Relaxed structures: Fm-3m HfN(100) on Pm-3n Nb3Ge(100)

5 cells of HfN(100) on 2 of Nb3Ge(100), with [031] along [011]; the film is strained by +1.7% and +1.7% in the plane and −0.3% along its normal. The learned potential PET-MAD placed the film on the substrate, for up to three pairs of terminations. DFT then relaxed up to 6 Å on each side of the interface, with the rest of the substrate held and the rest of the film rigid, and the same atoms of each slab alone.

The interface (10 Ge, 30 Hf, 30 N and 30 Nb atoms), relaxed in r2SCAN+rVV10:
100
Lattice="5.1336 5.1336 0 -5.1336 5.1336 0 0 0 38.4" pbc="T T F"
Ge -2.564 2.573 6.905
Ge 2.569 2.573 6.905
Nb -3.899 5.131 6.918
Nb -1.23 5.136 6.92
Nb 1.235 5.131 6.918
Nb 3.904 5.136 6.92
Nb 0.003 2.568 7.899
Nb 0.003 7.701 7.899
Nb -2.566 3.854 9.337
Nb 2.568 3.854 9.337
Nb -2.566 6.415 9.335
Nb 2.567 6.415 9.335
Ge 0 5.132 9.402
Ge 0 10.265 9.402
Nb -0.001 2.565 10.588
Nb -0.001 7.699 10.588
Ge -2.567 2.567 11.892
Ge 2.567 2.567 11.892
Nb -3.85 5.134 11.892
Nb -1.283 5.134 11.892
Nb 1.283 5.134 11.892
Nb 3.85 5.134 11.892
Nb 0.001 2.532 13.225
Nb 0 7.735 13.225
Ge 0.001 5.133 14.348
Nb 2.581 3.829 14.455
Nb -2.552 3.855 14.458
Nb -2.579 6.438 14.452
Nb 2.554 6.411 14.457
Ge 0 10.266 14.465
Nb 0.004 2.472 15.783
Nb -0.002 7.793 15.784
Nb 1.398 5.015 16.775
Nb -1.396 5.25 16.773
Ge 2.568 7.697 16.959
Ge -2.566 7.699 17.119
Nb -3.883 4.925 17.729
Nb 3.893 5.33 17.715
Nb -0.272 3.367 18.203
Nb 0.272 6.9 18.204
Hf 2.568 7.698 19.99
Hf 1.624 4.58 20.119
Hf -1.621 5.684 20.119
Hf 0.545 1.533 20.173
N -3.589 4.638 20.156
N 3.591 5.626 20.155
Hf -0.543 8.732 20.173
N -0.521 3.599 20.303
N 0.523 6.665 20.303
N -2.566 7.699 20.344
N 0.509 1.529 22.406
N -2.565 2.565 22.358
Hf -0.514 3.594 22.428
Hf -3.581 4.619 22.413
N 1.542 4.62 22.385
N -1.539 5.643 22.386
Hf 3.584 5.645 22.414
Hf 0.516 6.669 22.428
N -0.506 8.734 22.407
Hf -2.566 7.699 22.485
Hf 0.511 1.532 24.679
Hf -2.566 2.565 24.683
N -0.518 3.588 24.703
N -3.594 4.611 24.683
Hf 1.541 4.62 24.676
Hf -1.538 5.643 24.676
N 3.597 5.652 24.684
N 0.52 6.676 24.703
N -2.565 7.698 24.725
Hf -0.508 8.732 24.679
N 0.515 1.539 26.934
N -2.565 2.565 26.934
Hf -0.512 3.592 26.934
Hf -3.592 4.619 26.934
N 1.542 4.619 26.934
N -1.539 5.646 26.934
Hf 3.595 5.646 26.934
Hf 0.515 6.672 26.934
Hf -2.565 7.699 26.934
N -0.512 8.726 26.934
Hf 0.516 1.538 29.174
Hf -2.564 2.565 29.174
N -0.509 3.591 29.2
N -3.59 4.617 29.2
Hf 1.543 4.618 29.174
Hf -1.538 5.645 29.174
N 3.598 5.644 29.2
N 0.517 6.671 29.2
N -2.563 7.697 29.2
Hf -0.511 8.725 29.174
Hf -0.509 3.591 31.321
Hf -3.589 4.618 31.321
Hf 3.598 5.645 31.321
Hf 0.518 6.671 31.321
Hf -2.562 7.698 31.321
N 0.519 1.537 31.506
N -2.562 2.564 31.506
N 1.545 4.617 31.506
N -1.535 5.644 31.506
N -0.508 8.724 31.506

The strained slab of Fm-3m HfN(100) alone (30 Hf and 30 N atoms), relaxed in r2SCAN+rVV10:
60
Lattice="5.1336 5.1336 0 -5.1336 5.1336 0 0 0 25.6" pbc="T T F"
N -0.51 3.591 7.154
N -3.591 4.618 7.154
N 3.596 5.645 7.154
N 0.516 6.672 7.154
N -2.564 7.698 7.154
Hf 0.516 1.538 7.298
Hf -2.564 2.565 7.298
Hf 1.543 4.618 7.298
Hf -1.537 5.645 7.298
Hf -0.51 8.725 7.298
N 0.516 1.539 9.382
N -2.564 2.566 9.382
N 1.543 4.619 9.382
N -1.537 5.646 9.382
N -0.511 8.726 9.382
Hf -0.511 3.592 9.488
Hf -3.591 4.619 9.488
Hf 3.596 5.646 9.488
Hf 0.516 6.673 9.488
Hf -2.564 7.699 9.488
Hf 0.516 1.54 11.646
Hf -2.564 2.567 11.646
Hf 1.543 4.62 11.646
Hf -1.537 5.647 11.646
Hf -0.51 8.727 11.646
N -0.51 3.594 11.734
N -3.591 4.62 11.734
N 3.596 5.647 11.734
N 0.516 6.674 11.734
N -2.564 7.7 11.734
N 0.516 1.54 13.918
N -2.564 2.567 13.918
Hf -0.51 3.594 13.918
Hf -3.59 4.62 13.918
N 1.543 4.62 13.918
N -1.537 5.647 13.918
Hf 3.596 5.647 13.918
Hf 0.516 6.674 13.918
Hf -2.564 7.7 13.918
N -0.51 8.727 13.918
Hf 0.518 1.54 16.158
Hf -2.563 2.567 16.158
N -0.508 3.592 16.184
N -3.588 4.619 16.184
Hf 1.544 4.62 16.158
Hf -1.536 5.647 16.158
N 3.599 5.646 16.184
N 0.519 6.672 16.184
N -2.561 7.699 16.184
Hf -0.509 8.727 16.158
Hf -0.507 3.593 18.305
Hf -3.588 4.62 18.305
Hf 3.599 5.646 18.305
Hf 0.519 6.673 18.305
Hf -2.561 7.7 18.305
N 0.52 1.539 18.49
N -2.56 2.565 18.49
N 1.547 4.619 18.49
N -1.533 5.646 18.49
N -0.506 8.726 18.49

The interface (10 Ge, 30 Hf, 30 N and 30 Nb atoms), relaxed in r2SCAN+rVV10:
100
Lattice="5.1336 5.1336 0 -5.1336 5.1336 0 0 0 38.4" pbc="T T F"
Nb -0.009 2.557 6.611
Nb -0.009 7.691 6.611
Ge -0.005 5.129 7.824
Ge 5.128 5.129 7.824
Nb -2.568 3.801 7.871
Nb 2.565 3.801 7.871
Nb -2.57 6.461 7.881
Nb 2.564 6.461 7.881
Nb 0.004 2.564 9.007
Nb 0.004 7.698 9.007
Ge -2.564 2.565 10.445
Nb -3.842 5.132 10.356
Nb -1.29 5.132 10.359
Nb 1.292 5.132 10.356
Nb 3.844 5.132 10.359
Ge -2.564 7.698 10.445
Nb 0.003 2.566 11.645
Nb 0.003 7.699 11.645
Ge 0 0 12.945
Nb -2.567 3.85 12.945
Nb 2.567 3.85 12.945
Ge 0 5.134 12.945
Nb -2.567 6.417 12.945
Nb 2.567 6.417 12.945
Nb 0.04 2.581 14.27
Nb -0.025 7.702 14.359
Ge 2.619 7.625 15.318
Nb 3.792 5.099 15.436
Nb -3.873 5.184 15.45
Nb -1.286 5.162 15.461
Ge 2.557 2.575 15.578
Nb 1.26 5.159 15.579
Nb -0.002 2.578 16.957
Nb -0.205 7.534 17.157
Nb -2.771 3.801 17.592
Ge -0.139 10.122 17.741
Ge -0.161 5.035 17.977
Nb -2.921 6.322 18.18
Nb 2.482 3.947 18.291
Nb 3.002 6.74 18.329
Hf 0.407 2.924 20.258
Hf 4.593 4.924 20.425
N -1.649 1.849 20.512
N 2.492 3.95 20.542
Hf -2.624 3.973 20.475
N -3.635 6.043 20.513
Hf 1.347 5.975 20.498
Hf -1.535 7.042 20.499
N -0.605 4.931 20.705
N 0.432 8.051 20.652
Hf -1.603 1.895 22.723
N 0.436 2.899 22.683
N -2.647 3.933 22.712
Hf 2.469 3.937 22.714
N 4.544 4.977 22.701
Hf -3.658 6.003 22.737
N 1.473 5.992 22.727
N -1.622 7.035 22.731
Hf -0.596 4.955 22.822
Hf 0.446 8.041 22.805
N -1.61 1.881 25.016
Hf 0.434 2.912 25.006
Hf -2.636 3.944 25.003
N 2.492 3.943 25.012
Hf 4.549 4.971 24.995
N -3.679 6.005 25.021
Hf 1.465 6.001 25.003
Hf -1.625 7.014 25.005
N -0.584 4.963 25.067
N 0.434 8.055 25.056
Hf -1.616 1.89 27.265
N 0.438 2.917 27.265
N -2.643 3.943 27.265
Hf 2.491 3.943 27.265
Hf -0.589 4.97 27.265
N 4.544 4.97 27.265
Hf -3.669 5.997 27.265
N 1.464 5.997 27.265
N -1.616 7.024 27.265
Hf 0.437 8.05 27.265
N -1.613 1.889 29.532
Hf 0.439 2.916 29.506
Hf -2.641 3.943 29.506
N 2.494 3.942 29.532
N -0.587 4.969 29.532
Hf 4.546 4.97 29.506
N -3.667 5.995 29.532
Hf 1.465 5.996 29.506
Hf -1.615 7.023 29.506
N 0.44 8.049 29.532
Hf -1.613 1.889 31.653
Hf 2.494 3.943 31.653
Hf -0.586 4.969 31.653
Hf -3.666 5.996 31.653
Hf 0.44 8.05 31.653
N 0.441 2.915 31.837
N -2.639 3.942 31.837
N 4.548 4.968 31.837
N 1.468 5.995 31.837
N -1.612 7.022 31.837
